Relaxed crystal structures

EuMgIn3 (I-4m2), relaxed in PBE:
{"group": "I-4m2", "cell": {"a": 4.661, "c": 12.781}, "sites": [["Eu", "2a", 0, 0, 0], ["Mg", "2c", 0, 0.5, 0.25], ["In", "2d", 0, 0.5, 0.75], ["In", "4e", 0, 0, 0.3906]]}

EuMg2Pd (Cmcm), relaxed in PBE:
{"group": "Cmcm", "cell": {"a": 4.316, "b": 10.753, "c": 8.266}, "sites": [["Eu", "4c", 0, 0.4415, 0.25], ["Pd", "4c", 0, 0.7275, 0.25], ["Mg", "8f", 0, 0.1552, 0.0565]]}

Eu2MgZn (Fm-3m), relaxed in PBE:
{"group": "Fm-3m", "cell": {"a": 7.736}, "sites": [["Eu", "8c", 0.25, 0.25, 0.25], ["Mg", "4a", 0, 0, 0], ["Zn", "4b", 0.5, 0.5, 0.5]]}

BaEuMg2Ag2 (Pmn21), relaxed in PBE:
{"group": "Pmn2_1", "cell": {"a": 4.73, "b": 7.984, "c": 9.146}, "sites": [["Eu", "2a", 0, 0.7833, 0.678], ["Ba", "2a", 0, 0.2796, 0.8176], ["Mg", "2a", 0, 0.8898, 0.0519], ["Mg", "2a", 0, 0.3879, 0.4335], ["Ag", "2a", 0, 0.0353, 0.3731], ["Ag", "2a", 0, 0.5189, 0.1166]]}

Eu2MgAg (Amm2), relaxed in PBE:
{"group": "Amm2", "cell": {"a": 4.929, "b": 4.218, "c": 12.062}, "sites": [["Eu", "2a", 0, 0, 0.139], ["Mg", "2a", 0, 0, 0.4241], ["Eu", "2b", 0.5, 0, 0.8395], ["Ag", "2b", 0.5, 0, 0.5531]]}

Ba2EuMg3Ag3 (Amm2), relaxed in PBE:
{"group": "Amm2", "cell": {"a": 4.543, "b": 14.631, "c": 8.093}, "sites": [["Eu", "2a", 0, 0, 0.587], ["Ba", "4d", 0, 0.2907, 0.7057], ["Mg", "2b", 0.5, 0, 0.2353], ["Mg", "4e", 0.5, 0.108, 0.8757], ["Ag", "2a", 0, 0, -0.0059], ["Ag", "4e", 0.5, 0.3502, 0.0069]]}

EuMgAu (Pnma), relaxed in PBE:
{"group": "Pnma", "cell": {"a": 7.592, "b": 4.508, "c": 8.827}, "sites": [["Eu", "4c", 0.0352, 0.25, 0.6763], ["Mg", "4c", 0.1374, 0.25, 0.0604], ["Au", "4c", 0.268, 0.25, 0.3749]]}

Ba2EuMg3Cu3 (Amm2), relaxed in PBE:
{"group": "Amm2", "cell": {"a": 4.284, "b": 14.595, "c": 7.86}, "sites": [["Eu", "2a", 0, 0, 0.592], ["Ba", "4d", 0, 0.2904, 0.7164], ["Mg", "2b", 0.5, 0, 0.242], ["Mg", "4e", 0.5, 0.1047, 0.8816], ["Cu", "2a", 0, 0, 0.0018], ["Cu", "4e", 0.5, 0.3559, 0.0193]]}
